Relaxed structures: P42/mnm IrO2(100) on I4mm BaSrTi2O6(100) [perovskite (110)]

3 cells of IrO2(100) on 1 of BaSrTi2O6(100), with [01-1] along [010]; the film is strained by +2.4% and +1.9% in the plane and −2.8% along its normal. The learned potential PET-MAD placed the film on the substrate, for up to three pairs of terminations. DFT then relaxed up to 6 Å on each side of the interface, with the rest of the substrate held and the rest of the film rigid, and the same atoms of each slab alone.

The slab of I4mm BaSrTi2O6(100) [perovskite (110)] alone (7 Ba, 42 O, 7 Sr and 14 Ti atoms), relaxed in r2SCAN+rVV10:
70
Lattice="5.5771 0 0 0 7.928 0 0 0 32" pbc="T T F"
O 1.207 2.054 6.533
O 4.337 5.779 6.532
Ba 5.574 7.88 7.455
O 2.77 7.865 7.577
Ti 2.512 1.963 7.693
O 2.804 3.895 7.692
Sr 5.548 3.917 7.704
Ti 3.041 5.895 7.701
O 4.341 1.905 8.908
O 1.213 5.858 8.887
O 1.497 1.866 9.182
O 4.062 5.955 9.188
Ti 5.515 1.982 10.418
O 5.566 3.871 10.414
Ti 0.052 5.98 10.415
O 0.016 7.843 10.425
Sr 2.796 7.917 10.45
Ba 2.774 3.931 10.459
O 1.398 1.908 11.82
O 4.179 1.908 11.82
O 1.391 5.872 11.828
O 4.186 5.872 11.828
Ti 2.788 1.984 13.218
O 2.788 3.88 13.218
Sr 0 3.954 13.218
Ti 2.788 5.948 13.218
O 2.788 7.844 13.218
Ba 0 7.895 13.218
O 1.398 1.908 14.616
O 4.179 1.908 14.616
O 1.391 5.872 14.609
O 4.186 5.872 14.609
Ti 0 1.984 16.007
O 0 3.88 16.007
Ba 2.788 3.931 16.007
Ti 0 5.948 16.007
O 0 7.844 16.007
Sr 2.788 7.918 16.007
O 1.398 1.908 17.398
O 4.179 1.908 17.398
O 1.391 5.872 17.405
O 4.186 5.872 17.405
Ti 2.788 1.984 18.795
O 2.788 3.88 18.795
Sr 0 3.954 18.795
Ti 2.788 5.948 18.795
O 2.788 7.844 18.795
Ba 0 7.895 18.795
O 4.202 1.926 20.138
O 1.372 5.861 20.135
O 1.429 1.889 20.25
O 4.159 5.89 20.242
Ti 0.059 1.978 21.596
O 0.007 3.874 21.599
Ba 2.798 3.926 21.555
Ti 5.522 5.973 21.601
O 5.569 7.847 21.595
Sr 2.781 7.904 21.559
O 4.056 1.856 22.805
O 1.532 5.953 22.804
O 1.214 1.921 23.127
O 4.378 5.861 23.134
Ti 3.052 1.947 24.31
Sr 0.013 3.912 24.314
O 2.784 3.902 24.316
Ti 2.538 5.884 24.309
O 2.798 7.866 24.42
Ba 0.003 7.876 24.543
O 4.361 2.047 25.461
O 1.231 5.773 25.461

The strained slab of P42/mnm IrO2(100) alone (18 Ir and 36 O atoms), relaxed in r2SCAN+rVV10:
54
Lattice="5.5771 0 0 0 7.928 0 0 0 25.92" pbc="T T F"
O 2.135 2.207 6.629
O 3.994 4.85 6.629
O 0.276 7.493 6.629
Ir 1.76 0.493 7.536
Ir 3.619 3.135 7.536
Ir 5.478 5.778 7.536
O 3.443 1.283 8.333
O 5.302 3.926 8.333
O 1.584 6.569 8.333
O 0.628 1.304 8.858
O 2.487 3.946 8.858
O 4.346 6.589 8.858
Ir 4.576 0.479 9.694
Ir 0.858 3.121 9.694
Ir 2.717 5.764 9.694
O 4.81 2.294 10.53
O 1.092 4.937 10.53
O 2.951 7.58 10.53
O 2.027 2.29 11.043
O 3.886 4.933 11.043
O 0.168 7.576 11.043
Ir 1.796 0.474 11.876
Ir 3.655 3.117 11.876
Ir 5.514 5.759 11.876
O 3.44 1.289 12.684
O 5.299 3.932 12.684
O 1.581 6.575 12.684
O 0.651 1.293 13.241
O 2.51 3.936 13.241
O 4.369 6.578 13.241
Ir 4.581 0.483 14.05
Ir 0.863 3.125 14.05
Ir 2.722 5.768 14.05
O 4.81 2.298 14.897
O 1.092 4.94 14.897
O 2.951 7.583 14.897
O 2.027 2.295 15.384
O 3.886 4.938 15.384
O 0.168 7.58 15.384
Ir 1.791 0.483 16.24
Ir 3.65 3.126 16.24
Ir 5.509 5.769 16.24
O 3.386 1.335 17.127
O 5.245 3.977 17.127
O 1.527 6.62 17.127
O 0.645 1.299 17.574
O 2.504 3.942 17.574
O 4.363 6.585 17.574
Ir 4.551 0.505 18.397
Ir 0.833 3.148 18.397
Ir 2.692 5.791 18.397
O 5.026 2.152 19.364
O 1.308 4.795 19.364
O 3.167 7.437 19.364
